Relaxed surfaces of ISe26Mg26Ag (F-43m)

Miller indices refer to the conventional cell with roughly a = 17.8 Å. A slab's termination, or an adsorbate's site, needn't be the most stable one. Unless it was free, the lattice is the bulk crystal's, which may come from another functional.

A (110) slab (2 Ag, 2 I, 52 Mg and 52 Se atoms), relaxed in r2SCAN with the first 36 atoms held:
108
Lattice="12.6725 0 0 0 17.9217 0 0 0 25.0057" pbc="T T F"
Mg 6.336 7.276 11.154
Se 0 0.023 11.445
Se 4.224 0 11.424
Se 8.448 0 11.424
Mg 6.336 1.486 11.435
Se 0 6.014 11.367
Se 4.197 5.959 11.43
Se 8.475 5.959 11.43
Mg 2.067 7.455 11.396
Mg 10.606 7.455 11.396
Se 0 11.949 11.426
Se 4.23 11.962 11.397
Se 8.442 11.962 11.397
Mg 2.117 13.441 11.419
Mg 10.555 13.441 11.419
Mg 6.336 13.493 11.407
Mg 2.14 1.506 11.469
Mg 10.532 1.506 11.469
Se 2.169 2.946 13.536
Se 10.503 2.946 13.536
Se 6.336 2.987 13.536
Mg 4.207 4.429 13.536
Mg 8.465 4.429 13.536
Ag 0 4.48 13.536
Se 2.091 8.938 13.536
Se 10.581 8.938 13.536
I 6.336 8.961 13.536
Mg 0 10.447 13.536
Mg 3.954 10.646 13.536
Mg 8.719 10.646 13.536
Se 2.11 14.933 13.536
Se 6.336 14.935 13.536
Se 10.562 14.933 13.536
Mg 0 16.436 13.536
Mg 4.235 16.436 13.536
Mg 8.437 16.436 13.536
Se 4.155 11.735 6.993
Se 8.517 11.735 6.993
I 0 17.885 6.994
Se 0 5.927 7.055
Se 4.212 5.9 7.116
Se 8.46 5.9 7.116
Se 0 11.86 7.121
Se 4.252 17.779 7.085
Se 8.421 17.779 7.085
Mg 6.336 7.156 7.529
Mg 2.103 7.164 7.624
Mg 10.569 7.164 7.624
Mg 2.154 12.989 7.6
Mg 10.518 12.989 7.6
Mg 6.336 1.099 7.657
Mg 2.392 1.293 7.7
Mg 10.281 1.293 7.7
Ag 6.336 12.89 7.726
Mg 0 4.623 9.241
Mg 0 10.468 9.242
Mg 4.236 10.52 9.161
Mg 8.436 10.52 9.161
Se 6.336 3.001 9.324
Mg 4.232 4.533 9.258
Mg 8.441 4.533 9.258
Se 6.336 8.977 9.293
Se 2.137 14.934 9.298
Se 10.536 14.934 9.298
Mg 4.276 16.404 9.291
Mg 8.396 16.404 9.291
Se 2.092 3.061 9.379
Se 10.581 3.061 9.379
Se 2.129 9.001 9.356
Se 10.544 9.001 9.356
Se 6.336 14.964 9.352
Mg 0 16.254 9.534
Se 0 0.014 15.606
Se 4.195 5.983 15.638
Se 8.477 5.983 15.638
Se 0 11.976 15.619
Se 4.237 17.919 15.634
Se 8.436 17.919 15.634
Mg 2.121 1.505 15.655
Mg 6.336 1.504 15.69
Mg 10.551 1.505 15.655
Se 0 6.088 15.691
Se 4.217 12.021 15.654
Se 8.455 12.021 15.654
Mg 2.084 13.508 15.724
Mg 6.336 13.518 15.7
Mg 10.589 13.508 15.724
Mg 2.085 7.503 15.754
Mg 10.587 7.503 15.754
Mg 6.336 7.263 16.065
Mg 0 4.093 17.184
Mg 4.175 4.051 17.298
Mg 8.497 4.051 17.298
Mg 0 10.108 17.34
Mg 0 16.109 17.343
Mg 4.228 16.066 17.347
Mg 8.444 16.066 17.347
Mg 4.208 10.142 17.352
Mg 8.465 10.142 17.352
Se 2.078 2.848 17.821
Se 10.594 2.848 17.821
Se 6.336 2.918 17.815
Se 2.124 8.927 17.88
Se 10.548 8.927 17.88
Se 6.336 8.962 17.914
Se 6.336 14.836 17.874
Se 2.102 14.869 17.868
Se 10.571 14.869 17.868

A (110) slab (2 Ag, 2 I, 52 Mg and 52 Se atoms), relaxed in r2SCAN:
108
Lattice="12.6725 0 0 0 17.9217 0 0 0 25.5018" pbc="T T F"
Se 6.336 15.072 6.892
Se 6.336 3.031 7.381
Se 2.128 3.073 7.377
Se 10.544 3.073 7.377
Se 2.12 8.922 7.383
Se 6.336 8.918 7.37
Se 10.552 8.922 7.383
Se 2.212 14.782 7.351
Se 10.46 14.782 7.351
Mg 0 15.729 7.69
Mg 4.255 4.301 7.897
Mg 8.417 4.301 7.897
Mg 0 10.117 7.933
Mg 4.232 10.165 7.931
Mg 8.441 10.165 7.931
Mg 4.323 16.038 7.899
Mg 8.35 16.038 7.899
Mg 0 4.256 7.975
Ag 6.336 13.816 9.181
I 0 0.03 9.511
Mg 6.336 1.563 9.476
Mg 2.364 1.749 9.5
Mg 10.309 1.749 9.5
Mg 2.117 7.578 9.534
Mg 6.336 7.582 9.513
Mg 10.555 7.578 9.534
Mg 2.179 13.397 9.504
Mg 10.494 13.397 9.504
Se 4.242 0.044 9.592
Se 8.431 0.044 9.592
Se 0 12.012 9.629
Se 4.293 12.025 9.61
Se 8.38 12.025 9.61
Se 0 6.096 9.689
Se 4.23 6.084 9.685
Se 8.443 6.084 9.685
Se 6.336 3.051 11.64
Se 2.146 14.971 11.627
Se 6.336 15.048 11.619
Se 10.526 14.971 11.627
Se 2.092 3.064 11.675
Se 10.58 3.064 11.675
Se 6.336 9.038 11.687
Se 2.126 9.058 11.678
Se 10.546 9.058 11.678
Mg 4.228 10.564 11.686
Mg 8.444 10.564 11.686
Mg 4.215 4.541 11.765
Mg 8.457 4.541 11.765
Mg 0 4.617 11.822
Mg 0 10.526 11.752
Mg 4.26 16.505 11.757
Mg 8.413 16.505 11.757
Mg 0 16.274 11.976
Mg 6.336 7.313 13.526
Mg 2.076 7.544 13.745
Mg 10.596 7.544 13.745
Mg 2.121 13.502 13.737
Mg 10.552 13.502 13.737
Mg 6.336 13.578 13.68
Se 0 0.077 13.815
Se 4.21 0.098 13.824
Se 8.462 0.098 13.824
Mg 2.108 1.603 13.816
Mg 6.336 1.565 13.75
Mg 10.565 1.603 13.816
Se 4.244 12.025 13.827
Se 8.428 12.025 13.827
Se 4.19 6.01 13.875
Se 8.482 6.01 13.875
Se 0 6.087 13.883
Se 0 12.012 13.862
Se 2.107 15.045 15.817
Se 10.566 15.045 15.817
Se 6.336 15.057 15.812
Se 2.043 3.064 15.892
Se 6.336 3.051 15.873
Se 10.629 3.064 15.892
Se 2.095 9.005 15.909
Se 10.578 9.005 15.909
Mg 4.158 4.436 15.998
Mg 8.515 4.436 15.998
I 6.336 8.991 15.991
Mg 0 10.524 16.026
Mg 3.972 10.71 16.002
Mg 8.7 10.71 16.002
Mg 0 16.543 15.989
Mg 4.219 16.539 15.968
Mg 8.453 16.539 15.968
Ag 0 4.856 16.321
Mg 6.336 13.217 17.526
Mg 2.105 1.204 17.571
Mg 6.336 1.156 17.569
Mg 10.568 1.204 17.571
Mg 2.014 7.077 17.602
Mg 10.659 7.077 17.602
Mg 2.081 13.262 17.604
Mg 10.591 13.262 17.604
Mg 6.336 6.768 17.811
Se 0 11.992 18.121
Se 4.208 12.033 18.125
Se 8.464 12.033 18.125
Se 0 17.878 18.131
Se 4.216 17.883 18.119
Se 8.456 17.883 18.119
Se 4.124 5.821 18.15
Se 8.549 5.821 18.15
Se 0 6.111 18.61

A (331) slab (3 Ag, 3 I, 78 Mg and 78 Se atoms), relaxed in r2SCAN with the first 54 atoms held:
162
Lattice="12.6725 0 0 6.3363 27.6192 0 0 0 25.7499" pbc="T T F"
Mg 4.219 7.754 11.345
Mg 8.454 7.754 11.345
Mg 12.673 7.807 11.345
Mg 6.336 17.006 11.312
Mg 10.555 16.958 11.335
Mg 14.79 16.958 11.335
Ag 12.673 26.166 11.34
Mg 8.465 26.115 11.352
Mg 16.88 26.115 11.352
Se 2.106 6.319 11.705
Se 6.336 6.3 11.681
Se 10.567 6.319 11.705
Se 4.23 15.514 11.653
Se 8.442 15.514 11.653
Se 12.673 15.507 11.684
Se 6.336 24.712 11.683
Se 10.503 24.673 11.692
Se 14.842 24.673 11.692
Mg 6.336 10.896 12.491
Mg 4.269 1.933 12.741
Mg 8.403 1.933 12.741
Mg 10.606 11.126 12.686
Mg 14.739 11.126 12.686
Mg 8.437 20.359 12.709
Mg 12.673 20.358 12.709
Mg 16.908 20.359 12.709
Mg 12.673 1.814 13.018
Se 12.673 9.717 12.988
Se 2.139 0.469 13.051
Se 6.336 0.537 13.1
Se 10.534 0.469 13.051
Se 4.197 9.678 13.062
Se 8.475 9.678 13.062
Se 6.336 18.898 13.053
Se 10.562 18.896 13.053
Se 14.783 18.896 13.053
Mg 3.954 14.723 14.037
Mg 8.719 14.723 14.037
Mg 10.532 23.744 14.034
Mg 14.813 23.744 14.034
Mg 6.336 5.325 14.094
Mg 2.14 5.352 14.122
Mg 10.532 5.352 14.122
Mg 12.673 14.529 14.083
Mg 6.336 23.733 14.072
Se 4.224 3.876 14.424
Se 8.448 3.876 14.424
Se 12.673 3.904 14.438
I 6.336 13.083 14.424
Se 10.581 13.06 14.429
Se 14.764 13.06 14.429
Se 8.448 22.289 14.423
Se 12.673 22.307 14.398
Se 16.897 22.289 14.423
Se 4.129 14.198 7.367
Se 8.543 14.198 7.367
Se 2.137 5.172 7.495
Se 6.336 5.158 7.5
Se 10.536 5.172 7.495
Se 12.673 14.367 7.473
Se 10.611 23.476 7.521
Se 14.734 23.476 7.521
Se 6.336 23.568 7.505
Mg 4.252 6.463 7.682
Mg 8.421 6.463 7.682
Mg 10.529 15.562 7.691
Mg 14.817 15.562 7.691
Mg 12.673 6.411 7.77
Ag 6.336 15.403 7.755
Mg 8.507 24.709 7.782
Mg 16.838 24.709 7.782
Mg 12.673 24.824 7.863
Se 12.673 27.319 8.082
Se 4.217 8.739 8.802
Se 8.456 8.739 8.802
Se 12.673 8.729 8.766
Se 6.336 17.855 8.819
Se 10.544 17.891 8.813
Se 14.801 17.891 8.813
Se 8.562 27.033 8.853
Se 16.783 27.033 8.853
Mg 6.336 10.102 8.961
Mg 8.396 19.185 9.107
Mg 12.673 19.178 9.119
Mg 16.95 19.185 9.107
Mg 12.673 0.4 9.173
Mg 10.578 10.083 9.153
Mg 14.767 10.083 9.153
Mg 4.459 0.514 9.453
Mg 8.214 0.514 9.453
Mg 4.243 13.661 9.823
Mg 8.429 13.661 9.823
Mg 12.673 13.62 9.927
Mg 6.336 4.363 9.98
Mg 2.397 4.539 9.951
Mg 10.275 4.539 9.951
Mg 6.336 22.78 9.969
Mg 10.562 22.772 9.99
Mg 14.783 22.772 9.99
I 12.673 2.909 10.241
Se 4.262 2.854 10.292
Se 8.41 2.854 10.292
Se 6.336 12.173 10.257
Se 10.538 12.224 10.318
Se 14.807 12.224 10.318
Se 12.673 21.336 10.311
Se 8.444 21.351 10.296
Se 16.902 21.351 10.296
Se 2.122 7.323 15.648
Se 10.551 7.323 15.648
Mg 10.568 18.022 15.602
Mg 14.777 18.022 15.602
Mg 6.336 18.068 15.574
Se 10.574 25.741 15.639
Se 14.771 25.741 15.639
Mg 8.441 27.235 15.595
Mg 16.904 27.235 15.595
Mg 12.673 27.281 15.601
Se 6.336 7.317 15.68
Mg 4.201 8.761 15.656
Mg 8.471 8.761 15.656
Ag 12.673 8.966 15.717
Se 12.673 16.532 15.683
Se 4.235 16.573 15.72
Se 8.438 16.573 15.72
Se 6.336 25.714 15.683
Mg 12.673 21.045 16.711
Mg 8.432 21.244 16.947
Mg 16.914 21.244 16.947
Mg 4.217 2.85 17.003
Mg 8.456 2.85 17.003
Mg 12.673 2.846 17.043
Mg 10.583 12.068 17.085
Mg 14.762 12.068 17.085
Se 2.111 1.439 17.218
Se 10.562 1.439 17.218
Se 4.192 10.661 17.248
Se 8.481 10.661 17.248
Se 6.336 19.885 17.245
Se 10.55 19.889 17.244
Se 14.795 19.889 17.244
Se 6.336 1.458 17.253
Se 12.673 10.801 17.446
Mg 6.336 11.843 17.612
Mg 10.313 24.446 17.747
Mg 15.033 24.446 17.747
Mg 6.336 5.847 17.793
Mg 2.104 5.915 17.754
Mg 10.569 5.915 17.754
Mg 12.673 15.049 17.802
Mg 4.228 15.094 17.827
Mg 8.444 15.094 17.827
Mg 6.336 24.287 17.804
Se 4.207 4.864 18.567
Se 8.466 4.864 18.567
Se 12.673 4.877 18.564
Se 10.541 14.14 18.628
Se 14.804 14.14 18.628
Se 8.416 23.23 18.634
Se 16.929 23.23 18.634
Se 6.336 14.142 18.688
I 12.673 23.346 18.746
